Relaxed structures from a DFT study of these cases:
- the reaction Mo(PhEt)2 → C16H19Mo* + H* (by C-H scission; Mo(PhEt)2 = bis(ethylbenzene)molybdenum) at a full inhibitor layer of bis(dimethylamino)dimethylsilane (bound by SiMe2(NMe2)2 → SiC4H12N* + C2H6N*; 1.3 per nm²), less one molecule per cell, on bare W(110)
- bis(ethylbenzene)molybdenum adsorbed on a full inhibitor layer of bis(dimethylamino)dimethylsilane (bound by SiMe2(NMe2)2 → SiC4H12N* + C2H6N*; 1.3 per nm²), less one molecule per cell, on bare W(110)
- the reaction Mo(PhEt)2 → C16H19Mo* + H* (by C-H scission; Mo(PhEt)2 = bis(ethylbenzene)molybdenum) at a full inhibitor layer of bis(dimethylamino)dimethylsilane (bound by SiMe2(NMe2)2 → SiC4H12N* + C2H6N*; 1.3 per nm²) on bare W(110)
- bis(ethylbenzene)molybdenum adsorbed on a full inhibitor layer of bis(dimethylamino)dimethylsilane (bound by SiMe2(NMe2)2 → SiC4H12N* + C2H6N*; 1.3 per nm²) on bare W(110)

They can include metastable forms and reference structures, such as a clean host or a free molecule. Learned potentials proposed many of the starting structures, and made any amorphous part.

A slab (C28H56MoN4Si2W84), relaxed in r2SCAN+rVV10 with the first 42 atoms held:
175
Lattice="12.9382 0 0 -5.9863 11.47 0 0 0 30" pbc="T T F"
W 3.862 0.273 6
W 11.586 0.819 6
W 6.373 1.365 6
W 1.159 1.912 6
W 8.883 2.458 6
W 3.669 3.004 6
W -1.545 3.55 6
W 6.179 4.096 6
W 0.965 4.643 6
W 8.69 5.189 6
W 3.476 5.735 6
W -1.738 6.281 6
W 5.986 6.827 6
W 0.772 7.374 6
W 8.497 7.92 6
W 3.283 8.466 6
W -1.931 9.012 6
W 5.793 9.558 6
W 0.579 10.104 6
W -4.635 10.651 6
W 3.09 11.197 6
W 0 0 8.235
W 7.724 0.546 8.235
W 2.51 1.092 8.235
W 10.235 1.639 8.235
W 5.021 2.185 8.235
W -0.193 2.731 8.235
W 7.531 3.277 8.235
W 2.317 3.823 8.235
W 10.042 4.37 8.235
W 4.828 4.916 8.235
W -0.386 5.462 8.235
W 7.338 6.008 8.235
W 2.124 6.554 8.235
W -3.09 7.101 8.235
W 4.635 7.647 8.235
W -0.579 8.193 8.235
W 7.145 8.739 8.235
W 1.931 9.285 8.235
W -3.283 9.832 8.235
W 4.441 10.378 8.235
W -0.772 10.924 8.235
W 3.871 0.27 10.445
W 11.575 0.797 10.474
W 6.381 1.379 10.496
W 1.151 1.933 10.463
W 8.875 2.443 10.479
W 3.669 2.993 10.479
W -1.544 3.551 10.451
W 6.184 4.099 10.49
W 0.972 4.644 10.478
W 8.689 5.197 10.485
W 3.469 5.717 10.479
W -1.727 6.298 10.476
W 5.988 6.835 10.462
W 0.788 7.382 10.461
W 8.485 7.908 10.477
W 3.299 8.479 10.469
W -1.931 9.003 10.472
W 5.79 9.556 10.47
W 0.573 10.106 10.473
W -4.64 10.65 10.462
W 3.075 11.191 10.49
W 2.509 1.091 12.635
W 10.236 1.637 12.594
W -0.199 2.698 12.602
W 10.098 4.381 12.581
W 4.79 4.917 12.589
W -0.359 5.458 12.586
W 2.105 6.58 12.615
W 4.642 7.635 12.594
W 7.159 8.712 12.624
W -3.311 9.86 12.59
W -0.791 10.934 12.579
W 6.954 11.461 12.61
W 7.726 0.581 12.737
W 5.004 2.2 12.689
W 7.492 3.312 12.706
W 7.42 6.019 12.711
W -3.047 7.094 12.727
W -0.604 8.225 12.73
W 1.903 9.279 12.655
W 2.297 3.834 12.806
W 4.465 10.376 12.785
N 7.574 4.682 14.462
N -1.863 7.759 14.484
H 9.717 4.55 14.737
H -2.743 9.714 14.748
H 7.642 1.393 14.803
Si 2.979 1.97 14.941
H 5.511 4.725 14.899
H -1.121 5.823 14.922
Si 2.53 10.337 14.881
H 5.559 2.38 15.034
H 0.247 2.652 15.042
N 2.146 3.624 15.082
N 4.38 10.411 15.051
H 10.548 1.044 15.28
C 8.772 4.668 15.3
H 4.519 8.308 15.3
C -2.368 8.851 15.327
H 0.219 4.39 15.443
C 6.469 4.841 15.414
C -1.325 6.772 15.432
C 7.858 0.547 15.501
H 6.036 9.196 15.53
H 12.025 0.124 15.573
C 0.77 3.46 15.579
H 3.779 4.862 15.604
C 10.937 0.118 15.713
C 4.712 2.115 15.69
C 4.956 9.224 15.71
H 2.193 5.61 15.768
C 2.754 4.678 15.907
H 8.875 5.609 15.862
H 6.497 5.838 15.876
H -0.4 7.138 15.895
H 6.919 0.348 16.018
H 8.731 3.829 16.01
H -3.188 8.5 15.967
H -1.568 9.265 15.959
H 1.117 0.697 16.098
H 4.933 1.124 16.092
H 8.567 0.981 16.213
H 6.515 4.082 16.204
H -2.054 6.563 16.228
H 2.28 8.184 16.183
C 2.164 0.916 16.3
H 0.873 9.239 16.325
C 1.966 9.221 16.312
H -3.291 11.433 16.356
H 4.722 2.831 16.517
H 0.768 3.198 16.644
H 10.717 0.094 16.789
H 4.764 9.255 16.791
H -2.135 4.484 16.942
H 2.724 4.402 16.971
H 2.242 1.407 17.279
H 2.329 9.593 17.278
H 10.398 2.138 17.652
C -1.592 4.08 17.786
H 7.846 5.162 18.047
H 6.766 11.351 18.049
C 11.129 2.739 18.182
H -0.507 5.918 18.196
H 7.523 3.473 18.397
H 5.41 4.813 18.429
C -0.668 4.889 18.493
C 7.519 4.477 18.833
C 6.724 11.301 19.138
H 10.635 0.415 19.345
C -1.121 2.182 19.293
C 6.101 4.844 19.275
H 6.548 10.263 19.426
H 0.754 0.126 19.513
C 0.042 4.342 19.589
H 9.052 6.601 19.631
C 11.617 0.747 19.694
H 6.074 5.85 19.698
C -0.187 3.001 19.985
Mo 10.744 4.078 19.98
H 5.735 4.152 20.036
C 8.507 4.528 19.962
H 0.744 4.957 20.14
C 9.205 5.73 20.26
H 8.207 2.469 20.566
H 11.603 0.678 20.785
H 0.343 2.594 20.84
C 8.728 3.394 20.788
C -2.825 5.795 21.346
H -2.288 6.713 21.548
C 9.639 3.448 21.87
C 10.338 4.65 22.148
H 9.815 2.567 22.475
H -1.891 4.69 22.965

A slab (C28H56MoN4Si2W84), relaxed in r2SCAN+rVV10 with the first 42 atoms held:
175
Lattice="12.9382 0 0 -5.9863 11.47 0 0 0 30" pbc="T T F"
W 3.862 0.273 6
W 11.586 0.819 6
W 6.373 1.365 6
W 1.159 1.912 6
W 8.883 2.458 6
W 3.669 3.004 6
W -1.545 3.55 6
W 6.179 4.096 6
W 0.965 4.643 6
W 8.69 5.189 6
W 3.476 5.735 6
W -1.738 6.281 6
W 5.986 6.827 6
W 0.772 7.374 6
W 8.497 7.92 6
W 3.283 8.466 6
W -1.931 9.012 6
W 5.793 9.558 6
W 0.579 10.104 6
W -4.635 10.651 6
W 3.09 11.197 6
W 0 0 8.235
W 7.724 0.546 8.235
W 2.51 1.092 8.235
W 10.235 1.639 8.235
W 5.021 2.185 8.235
W -0.193 2.731 8.235
W 7.531 3.277 8.235
W 2.317 3.823 8.235
W 10.042 4.37 8.235
W 4.828 4.916 8.235
W -0.386 5.462 8.235
W 7.338 6.008 8.235
W 2.124 6.554 8.235
W -3.09 7.101 8.235
W 4.635 7.647 8.235
W -0.579 8.193 8.235
W 7.145 8.739 8.235
W 1.931 9.285 8.235
W -3.283 9.832 8.235
W 4.441 10.378 8.235
W -0.772 10.924 8.235
W 3.87 0.27 10.447
W -1.542 3.551 10.448
W 11.575 0.797 10.472
W 6.38 1.379 10.494
W 1.152 1.932 10.464
W 8.875 2.445 10.478
W 3.668 2.993 10.48
W 6.183 4.1 10.49
W 0.972 4.644 10.476
W 8.688 5.199 10.487
W 3.471 5.717 10.479
W -1.728 6.298 10.476
W 5.989 6.835 10.464
W 0.788 7.383 10.459
W 8.484 7.908 10.481
W 3.299 8.478 10.468
W -1.933 9.003 10.472
W 5.79 9.556 10.471
W 0.573 10.107 10.472
W -4.64 10.65 10.465
W 3.075 11.19 10.488
W 2.502 1.095 12.641
W 10.236 1.636 12.589
W -0.199 2.699 12.596
W 10.099 4.388 12.581
W 4.791 4.918 12.59
W -0.357 5.458 12.585
W 2.109 6.581 12.611
W 4.645 7.632 12.598
W 7.161 8.71 12.628
W -3.311 9.862 12.597
W -0.793 10.934 12.578
W 6.953 11.462 12.612
W 7.725 0.579 12.733
W 5.005 2.203 12.69
W 7.494 3.302 12.701
W 7.419 6.011 12.717
W -3.044 7.103 12.734
W -0.599 8.223 12.722
W 1.906 9.278 12.654
W 2.293 3.834 12.807
W 4.46 10.378 12.779
N 7.652 4.631 14.458
N -1.828 7.744 14.484
H 9.802 4.288 14.664
H 7.637 1.383 14.808
H -2.826 9.633 14.791
Si 2.974 1.993 14.943
H -1.092 5.8 14.881
Si 2.533 10.332 14.882
H 5.559 2.357 15.028
H 5.621 4.65 14.996
N 4.38 10.43 15.042
H 0.248 2.733 15.111
N 2.165 3.661 15.089
C 8.904 4.649 15.217
H 10.537 1.06 15.283
H 4.512 8.325 15.293
C -2.257 8.862 15.338
C -1.267 6.747 15.409
H 6.042 9.206 15.426
H 12.026 0.15 15.535
C 7.846 0.534 15.504
H 0.265 4.474 15.474
C 6.598 4.758 15.471
H 3.836 4.878 15.529
C 0.798 3.536 15.622
H 9.134 5.648 15.598
C 10.943 0.136 15.704
C 4.709 2.12 15.69
H 2.272 5.66 15.731
C 4.977 9.24 15.674
H -0.324 7.098 15.845
H -1.394 9.38 15.781
C 2.818 4.719 15.872
H 6.901 0.326 16.005
H 6.637 5.737 15.963
H 1.091 0.778 16.133
H 4.914 1.133 16.11
H 8.845 3.94 16.059
H -2.91 8.504 16.141
H 8.544 0.964 16.229
H 6.694 3.978 16.238
H -1.968 6.531 16.228
H 2.316 8.172 16.172
C 2.152 0.952 16.308
H 7.399 7.695 16.301
C 2.001 9.206 16.318
H -3.341 11.447 16.333
H 0.91 9.216 16.365
H 4.738 2.852 16.503
H 0.819 3.297 16.694
H 10.748 0.108 16.787
H 4.861 9.275 16.765
H 2.821 4.465 16.94
H 7.384 10.04 17.167
H 2.282 1.421 17.293
C 7.827 7.918 17.274
H 2.388 9.571 17.277
H 8.383 5.86 17.699
C 7.828 9.247 17.757
H 5.082 4.989 17.883
H 4.174 7.245 17.971
C 8.409 6.885 18.052
H -1.766 5.599 18.556
C 4.663 7.384 18.931
C 5.168 4.896 18.969
C -4.528 9.54 19.013
H 4.25 9.516 19.015
H 3.889 3.138 19.052
H 6.091 4.342 19.166
H 3.041 4.665 19.344
C 9.009 7.165 19.309
Mo 6.848 7.908 19.337
H -4.539 10.556 19.39
C 3.971 4.121 19.522
C 4.709 8.673 19.519
C -1.795 5.885 19.61
C 5.27 6.271 19.568
H -1.226 6.811 19.716
C -3.934 8.504 19.778
H 9.145 5.14 19.954
C 9.699 6.075 20.078
H -1.292 5.106 20.186
H 4.067 3.975 20.6
H -3.496 8.728 20.745
C 5.913 6.473 20.82
C 5.35 8.861 20.769
H -3.258 6.317 21.145
H 5.39 9.845 21.218
H 6.386 5.632 21.315
C 5.949 7.757 21.421
H 6.45 7.895 22.371

A slab (C12H36N4Si2W84), relaxed in r2SCAN+rVV10 with the first 42 atoms held:
138
Lattice="12.9382 0 0 -5.9863 11.47 0 0 0 25" pbc="T T F"
W 3.862 0.273 6
W 11.586 0.819 6
W 6.373 1.365 6
W 1.159 1.912 6
W 8.883 2.458 6
W 3.669 3.004 6
W -1.545 3.55 6
W 6.179 4.096 6
W 0.965 4.643 6
W 8.69 5.189 6
W 3.476 5.735 6
W -1.738 6.281 6
W 5.986 6.827 6
W 0.772 7.374 6
W 8.497 7.92 6
W 3.283 8.466 6
W -1.931 9.012 6
W 5.793 9.558 6
W 0.579 10.104 6
W -4.635 10.651 6
W 3.09 11.197 6
W 0 0 8.235
W 7.724 0.546 8.235
W 2.51 1.092 8.235
W 10.235 1.639 8.235
W 5.021 2.185 8.235
W -0.193 2.731 8.235
W 7.531 3.277 8.235
W 2.317 3.823 8.235
W 10.042 4.37 8.235
W 4.828 4.916 8.235
W -0.386 5.462 8.235
W 7.338 6.008 8.235
W 2.124 6.554 8.235
W -3.09 7.101 8.235
W 4.635 7.647 8.235
W -0.579 8.193 8.235
W 7.145 8.739 8.235
W 1.931 9.285 8.235
W -3.283 9.832 8.235
W 4.441 10.378 8.235
W -0.772 10.924 8.235
W 3.871 0.271 10.446
W -1.544 3.55 10.449
W 11.574 0.797 10.472
W 6.38 1.38 10.497
W 1.151 1.932 10.462
W 8.874 2.444 10.48
W 3.668 2.993 10.48
W 6.184 4.099 10.492
W 0.972 4.644 10.475
W 8.689 5.198 10.486
W 3.47 5.717 10.478
W -1.728 6.298 10.474
W 5.989 6.835 10.462
W 0.788 7.383 10.46
W 8.483 7.908 10.478
W 3.299 8.479 10.468
W -1.932 9.003 10.473
W 5.79 9.555 10.471
W 0.573 10.107 10.473
W -4.64 10.649 10.463
W 3.076 11.19 10.489
W 2.505 1.09 12.632
W 10.235 1.636 12.592
W -0.2 2.698 12.598
W 10.098 4.382 12.579
W 4.789 4.919 12.588
W -0.359 5.458 12.583
W 2.109 6.581 12.611
W 4.644 7.634 12.597
W 7.16 8.71 12.625
W -3.311 9.86 12.593
W -0.794 10.932 12.58
W -5.984 11.463 12.609
W 7.725 0.58 12.739
W 5.002 2.202 12.698
W 7.495 3.31 12.709
W 7.422 6.014 12.717
W -3.044 7.093 12.727
W -0.601 8.227 12.727
W 1.907 9.278 12.654
W 2.292 3.834 12.803
W 4.464 10.375 12.785
N 7.61 4.674 14.47
N -1.838 7.714 14.485
H 9.766 4.513 14.718
H 7.617 1.385 14.787
H -1.047 5.782 14.848
H -2.77 9.628 14.8
Si 2.989 1.981 14.929
Si 2.542 10.337 14.878
H 5.575 2.405 14.981
H 5.561 4.729 14.955
H 0.257 2.658 15.075
N 2.151 3.632 15.087
N 4.39 10.442 15.054
H 10.531 1.078 15.261
C 8.827 4.676 15.285
H 4.554 8.342 15.316
C 6.528 4.845 15.448
C -1.266 6.709 15.394
C -2.328 8.787 15.36
C 7.842 0.539 15.484
H 0.227 4.396 15.46
H 6.061 9.248 15.533
H 12.022 0.18 15.552
C 4.732 2.14 15.646
C 0.782 3.47 15.602
H 3.79 4.88 15.552
C 10.937 0.163 15.703
C 4.982 9.264 15.718
H 2.209 5.623 15.756
H 8.952 5.634 15.807
C 2.776 4.695 15.887
H 6.571 5.846 15.896
H -0.345 7.079 15.859
H 6.902 0.322 15.991
H 8.791 3.863 16.024
H -3.101 8.408 16.042
H -1.509 9.222 15.951
H 1.155 0.687 16.115
H 4.965 1.158 16.06
H 8.537 0.983 16.202
H 6.596 4.096 16.247
H -1.976 6.44 16.188
H 2.319 8.184 16.177
C 2.204 0.914 16.295
H 0.898 9.217 16.32
C 1.99 9.215 16.306
H -3.242 11.435 16.326
H 4.751 2.871 16.46
H 0.794 3.216 16.67
H 10.725 0.156 16.782
H 4.796 9.3 16.8
H 2.781 4.428 16.954
H 2.307 1.394 17.276
H 2.348 9.592 17.272

A slab (C28H56MoN4Si2W84), relaxed in r2SCAN+rVV10 with the first 42 atoms held:
175
Lattice="12.9382 0 0 -5.9863 11.47 0 0 0 30" pbc="T T F"
W 3.862 0.273 6
W 11.586 0.819 6
W 6.373 1.365 6
W 1.159 1.912 6
W 8.883 2.458 6
W 3.669 3.004 6
W -1.545 3.55 6
W 6.179 4.096 6
W 0.965 4.643 6
W 8.69 5.189 6
W 3.476 5.735 6
W -1.738 6.281 6
W 5.986 6.827 6
W 0.772 7.374 6
W 8.497 7.92 6
W 3.283 8.466 6
W -1.931 9.012 6
W 5.793 9.558 6
W 0.579 10.104 6
W -4.635 10.651 6
W 3.09 11.197 6
W 0 0 8.235
W 7.724 0.546 8.235
W 2.51 1.092 8.235
W 10.235 1.639 8.235
W 5.021 2.185 8.235
W -0.193 2.731 8.235
W 7.531 3.277 8.235
W 2.317 3.823 8.235
W 10.042 4.37 8.235
W 4.828 4.916 8.235
W -0.386 5.462 8.235
W 7.338 6.008 8.235
W 2.124 6.554 8.235
W -3.09 7.101 8.235
W 4.635 7.647 8.235
W -0.579 8.193 8.235
W 7.145 8.739 8.235
W 1.931 9.285 8.235
W -3.283 9.832 8.235
W 4.441 10.378 8.235
W -0.772 10.924 8.235
W 3.87 0.282 10.453
W 11.573 0.797 10.468
W 6.368 1.375 10.476
W 1.159 1.931 10.466
W 8.882 2.459 10.471
W 3.667 2.995 10.484
W -1.539 3.549 10.452
W 6.187 4.107 10.483
W 0.97 4.64 10.465
W 8.704 5.195 10.498
W 3.474 5.716 10.462
W -1.731 6.29 10.497
W 6.003 6.842 10.478
W 0.791 7.381 10.458
W 8.487 7.902 10.511
W 3.303 8.48 10.468
W -1.932 9.003 10.461
W 5.797 9.557 10.477
W 0.571 10.101 10.46
W -4.647 10.639 10.473
W 3.077 11.189 10.485
W 2.502 1.098 12.649
W 10.233 1.644 12.58
W -0.206 2.708 12.585
W 7.536 3.261 12.623
W 4.806 4.924 12.583
W -0.346 5.447 12.595
W 2.105 6.568 12.588
W 4.594 7.666 12.569
W -3.308 9.849 12.584
W -0.793 10.948 12.571
W -5.966 11.451 12.599
W 7.701 0.56 12.659
W 5.014 2.213 12.724
W 10.012 4.377 12.68
W -2.982 7.146 12.74
W -0.551 8.261 12.716
W 1.936 9.297 12.683
W 2.291 3.843 12.78
W 7.34 6.06 12.765
W 7.153 8.713 12.753
W 4.439 10.395 12.791
H -2.057 5.655 13.688
C 8.451 4.307 14.497
N -1.655 7.946 14.534
N 7.056 7.364 14.551
H 7.767 3.415 14.672
H 9.766 1.463 14.81
H 5.723 2.621 14.846
H 7.809 5.163 14.788
H 4.923 7.134 14.827
H -2.746 9.798 14.776
Si 3.13 2.112 14.885
H 7.371 1.07 15.028
Si 2.627 10.255 14.952
N 4.388 10.903 15.005
N 2.253 3.738 15.075
H -0.682 6.132 15.058
H -3.843 7.558 15.071
H 11.502 1.195 15.213
H 0.397 2.731 15.22
H 10.371 3.596 15.283
C 5.881 6.965 15.344
C -2.035 9.138 15.305
C 10.482 0.839 15.386
H 3.914 4.998 15.365
C 4.889 2.398 15.546
H 0.331 4.477 15.522
C -1.081 7.033 15.528
C 9.522 4.211 15.607
H 2.346 5.768 15.614
H 5.919 5.893 15.582
C 8.123 7.499 15.555
H 5.273 9.123 15.64
H -1.157 9.751 15.551
H 6.355 10.512 15.638
C 7.593 0.209 15.682
C 0.923 3.574 15.682
C 2.917 4.844 15.772
H 9.931 5.207 15.761
C 5.334 10.176 15.858
H 0.637 11.248 15.944
H 1.389 0.742 16.121
H 5.194 1.514 16.107
H -0.252 7.516 16.062
H 4.876 3.254 16.226
H 8.124 6.641 16.243
H 3.148 8.099 16.162
H 7.974 8.409 16.154
H -2.532 8.856 16.245
H 3.022 0.109 16.321
C 2.43 1.026 16.283
H -1.834 6.733 16.269
H 5.848 7.503 16.301
H 10.219 0.986 16.44
C 2.556 8.993 16.366
H 1.515 8.677 16.469
H 8.047 0.626 16.589
H 6.94 4.114 16.667
H 1.009 3.383 16.761
C 9.039 3.653 16.936
H 2.984 4.648 16.854
H 5.116 10.349 16.921
H 2.523 1.527 17.254
C 7.678 3.667 17.322
H 2.874 9.43 17.319
H 11.045 3.099 17.548
C 9.995 3.093 17.826
H -3.156 7.294 17.852
H -0.923 5.874 18.087
C 7.26 3.074 18.543
H 7.388 7.282 18.552
H -0.905 8.304 18.701
H 6.211 3.075 18.814
C -3.446 6.781 18.763
C 9.584 2.474 19.037
Mo 8.85 4.616 19.043
H 0.666 7.56 19.003
C -1.006 6.178 19.134
C 8.131 6.785 19.166
C -0.382 7.562 19.309
C 8.213 2.451 19.384
C -2.453 6.142 19.552
H 10.32 2.027 19.695
H -0.45 5.438 19.716
H 7.899 1.999 20.318
H -0.436 7.889 20.35
C 7.745 6.13 20.355
H 6.702 6.108 20.65
C -2.856 5.485 20.742
C 8.718 5.461 21.138
H -2.113 4.968 21.34
H 8.427 4.943 22.044

A slab (C28H56MoN4Si2W84), relaxed in r2SCAN+rVV10 with the first 42 atoms held:
175
Lattice="12.9382 0 0 -5.9863 11.47 0 0 0 30" pbc="T T F"
W 3.862 0.273 6
W 11.586 0.819 6
W 6.373 1.365 6
W 1.159 1.912 6
W 8.883 2.458 6
W 3.669 3.004 6
W -1.545 3.55 6
W 6.179 4.096 6
W 0.965 4.643 6
W 8.69 5.189 6
W 3.476 5.735 6
W -1.738 6.281 6
W 5.986 6.827 6
W 0.772 7.374 6
W 8.497 7.92 6
W 3.283 8.466 6
W -1.931 9.012 6
W 5.793 9.558 6
W 0.579 10.104 6
W -4.635 10.651 6
W 3.09 11.197 6
W 0 0 8.235
W 7.724 0.546 8.235
W 2.51 1.092 8.235
W 10.235 1.639 8.235
W 5.021 2.185 8.235
W -0.193 2.731 8.235
W 7.531 3.277 8.235
W 2.317 3.823 8.235
W 10.042 4.37 8.235
W 4.828 4.916 8.235
W -0.386 5.462 8.235
W 7.338 6.008 8.235
W 2.124 6.554 8.235
W -3.09 7.101 8.235
W 4.635 7.647 8.235
W -0.579 8.193 8.235
W 7.145 8.739 8.235
W 1.931 9.285 8.235
W -3.283 9.832 8.235
W 4.441 10.378 8.235
W -0.772 10.924 8.235
W 3.866 0.279 10.457
W 11.575 0.79 10.478
W 6.372 1.379 10.493
W 1.158 1.925 10.472
W 8.877 2.447 10.475
W 3.669 2.992 10.489
W -1.547 3.542 10.462
W 6.176 4.104 10.468
W 0.968 4.636 10.469
W 8.702 5.191 10.463
W 3.47 5.715 10.462
W -1.726 6.292 10.48
W 6.002 6.839 10.47
W 0.79 7.377 10.45
W 8.486 7.903 10.495
W 3.302 8.479 10.465
W -1.936 9.005 10.457
W 5.793 9.56 10.486
W 0.57 10.108 10.464
W -4.651 10.634 10.478
W 3.077 11.196 10.496
W 10.179 1.628 12.631
W -0.187 2.675 12.61
W 7.559 3.304 12.627
W 4.814 4.928 12.58
W -0.347 5.443 12.589
W 2.104 6.559 12.591
W 4.579 7.661 12.554
W -3.323 9.846 12.584
W -0.808 10.932 12.576
W 6.947 11.439 12.621
W 7.673 0.507 12.726
W 2.5 1.088 12.651
W 5.028 2.198 12.729
W 10.05 4.382 12.651
W 7.367 6.03 12.693
W -3.011 7.089 12.707
W -0.584 8.221 12.692
W 1.901 9.272 12.66
W 2.312 3.836 12.791
W 7.134 8.687 12.754
W 4.444 10.397 12.816
H -1.135 4.091 13.644
C 9.297 3.233 14.4
N 7.119 7.139 14.538
N -1.702 7.829 14.482
H 9.595 2.154 14.572
H 8.163 3.158 14.58
H 7.413 1.277 14.779
H 5.764 2.656 14.823
H 5.075 6.568 14.778
H -2.816 9.646 14.819
Si 3.168 2.11 14.88
H -0.821 5.95 14.902
Si 2.495 10.316 14.898
H -3.809 7.524 15.038
N 2.28 3.72 15.098
N 4.327 10.451 15.109
H 0.417 2.714 15.257
C 6.022 6.563 15.333
H 4.348 8.371 15.321
C -2.048 9.01 15.294
H 3.947 4.961 15.412
C -1.161 6.848 15.427
C 7.744 0.485 15.487
H 10.611 1.052 15.458
C 4.932 2.408 15.521
C 8.176 7.362 15.53
H 5.924 9.161 15.52
H -1.173 9.644 15.484
H 0.375 4.457 15.603
H 9.461 5.022 15.576
H 6.25 5.516 15.574
H 2.384 5.748 15.642
C 0.96 3.543 15.725
H -2.058 3.993 15.678
C 9.788 3.986 15.666
C 4.856 9.237 15.734
H 12.005 0.031 15.761
C 2.944 4.819 15.804
C 10.913 0.091 15.855
H 6.833 0.216 16.023
H -0.309 7.262 15.981
H 1.464 0.695 16.114
H 5.242 1.518 16.068
H -1.929 6.528 16.143
H 8.42 0.99 16.181
H 4.921 3.253 16.214
H 8.267 6.497 16.203
H 2.24 8.153 16.205
H 7.95 8.242 16.152
H 3.109 0.082 16.281
C 2.502 0.99 16.266
H 5.882 7.097 16.282
H -2.472 8.706 16.263
C 1.938 9.193 16.33
H 0.848 9.221 16.367
H 7.247 4.077 16.672
H 1.069 3.329 16.797
H 4.695 9.256 16.822
H 10.638 0.032 16.916
H 2.998 4.618 16.885
C 9.284 3.392 16.953
H 2.603 1.479 17.243
C 7.917 3.516 17.316
H 2.318 9.568 17.289
H 11.205 2.588 17.553
C 10.154 2.669 17.811
H -0.732 5.538 17.828
H -2.928 6.956 17.887
C 7.418 2.901 18.491
H -0.552 7.908 18.637
H 1.012 7.098 18.68
H 6.37 2.997 18.751
C -3.133 6.427 18.811
H 7.7 6.957 18.815
C -0.686 5.756 18.899
C 9.663 2.052 18.991
Mo 9.148 4.264 19.072
C 0.01 7.101 19.112
C 8.291 2.16 19.324
C 8.491 6.435 19.342
H -0.103 4.953 19.357
C -2.08 5.734 19.467
H 10.338 1.506 19.639
H 7.916 1.701 20.231
H 0.094 7.335 20.176
C 8.211 5.742 20.542
C -2.375 5.046 20.672
H 7.202 5.725 20.938
H -1.588 4.493 21.174
C 9.247 5.039 21.204
H 9.033 4.485 22.111

A slab (C12H36N4Si2W84), relaxed in r2SCAN+rVV10 with the first 42 atoms held:
138
Lattice="12.9382 0 0 -5.9863 11.47 0 0 0 25" pbc="T T F"
W 3.862 0.273 6
W 11.586 0.819 6
W 6.373 1.365 6
W 1.159 1.912 6
W 8.883 2.458 6
W 3.669 3.004 6
W -1.545 3.55 6
W 6.179 4.096 6
W 0.965 4.643 6
W 8.69 5.189 6
W 3.476 5.735 6
W -1.738 6.281 6
W 5.986 6.827 6
W 0.772 7.374 6
W 8.497 7.92 6
W 3.283 8.466 6
W -1.931 9.012 6
W 5.793 9.558 6
W 0.579 10.104 6
W -4.635 10.651 6
W 3.09 11.197 6
W 0 0 8.235
W 7.724 0.546 8.235
W 2.51 1.092 8.235
W 10.235 1.639 8.235
W 5.021 2.185 8.235
W -0.193 2.731 8.235
W 7.531 3.277 8.235
W 2.317 3.823 8.235
W 10.042 4.37 8.235
W 4.828 4.916 8.235
W -0.386 5.462 8.235
W 7.338 6.008 8.235
W 2.124 6.554 8.235
W -3.09 7.101 8.235
W 4.635 7.647 8.235
W -0.579 8.193 8.235
W 7.145 8.739 8.235
W 1.931 9.285 8.235
W -3.283 9.832 8.235
W 4.441 10.378 8.235
W -0.772 10.924 8.235
W 3.87 0.28 10.457
W 11.575 0.799 10.473
W 6.37 1.372 10.482
W 1.159 1.926 10.469
W 8.877 2.453 10.471
W 3.668 2.992 10.485
W -1.545 3.548 10.456
W 6.185 4.103 10.477
W 0.968 4.636 10.466
W 8.704 5.197 10.47
W 3.469 5.718 10.46
W -1.728 6.292 10.484
W 6 6.842 10.473
W 0.787 7.38 10.461
W 8.485 7.902 10.503
W 3.3 8.482 10.467
W -1.935 9 10.463
W 5.795 9.559 10.481
W 0.572 10.102 10.462
W -4.646 10.634 10.476
W 3.078 11.193 10.494
W 10.221 1.67 12.602
W -0.195 2.705 12.602
W 7.537 3.322 12.602
W 10.046 4.392 12.615
W 4.814 4.926 12.577
W -0.367 5.423 12.59
W 2.108 6.563 12.587
W 4.59 7.667 12.571
W -3.318 9.844 12.59
W -0.8 10.921 12.577
W -5.969 11.446 12.607
W 7.695 0.564 12.672
W 2.51 1.082 12.653
W 5.022 2.199 12.731
W 7.346 6.02 12.725
W -3.007 7.091 12.722
W -0.559 8.222 12.705
W 1.928 9.295 12.677
W 2.304 3.839 12.782
W 7.151 8.702 12.756
W 4.438 10.41 12.796
N 7.086 7.239 14.519
N -1.664 7.697 14.485
H 5.831 2.634 14.742
H -0.998 5.691 14.76
H 4.958 7.013 14.809
H 9.895 1.483 14.916
Si 3.213 2.133 14.869
H -2.52 9.61 14.92
Si 2.607 10.295 14.932
H 7.457 1.172 14.974
H -3.815 7.461 15.01
N 4.381 10.87 15.032
N 2.294 3.725 15.074
H 0.466 2.666 15.224
H 11.594 1.084 15.31
C -1.171 6.613 15.34
C 5.919 6.839 15.322
H 3.916 5.035 15.363
C -1.918 8.828 15.401
C 10.554 0.787 15.469
C 4.992 2.463 15.461
H 5.967 5.766 15.55
C 8.171 7.308 15.508
C 7.606 0.288 15.623
H 0.363 4.406 15.561
H 2.328 5.751 15.63
H 5.131 9.007 15.608
C 0.975 3.515 15.694
H -0.977 9.291 15.723
H 6.313 10.313 15.653
C 2.929 4.845 15.777
H -0.242 6.899 15.85
C 5.271 10.047 15.86
H 0.624 11.378 15.858
H 1.553 0.689 16.123
H 5.3 1.612 16.068
H 5.011 3.364 16.078
H -1.923 6.331 16.092
H 8.228 6.373 16.081
H 3.017 8.12 16.131
H 8.006 8.141 16.206
H 3.212 0.116 16.28
C 2.584 1.01 16.267
H 5.896 7.379 16.278
H -2.458 8.489 16.295
C 2.428 9.019 16.321
H 1.379 8.715 16.361
H 8.061 0.676 16.54
H 10.304 0.904 16.532
H 1.08 3.307 16.767
H 3.011 4.642 16.854
H 5.06 10.197 16.928
H 2.678 1.506 17.241
H 2.703 9.432 17.298
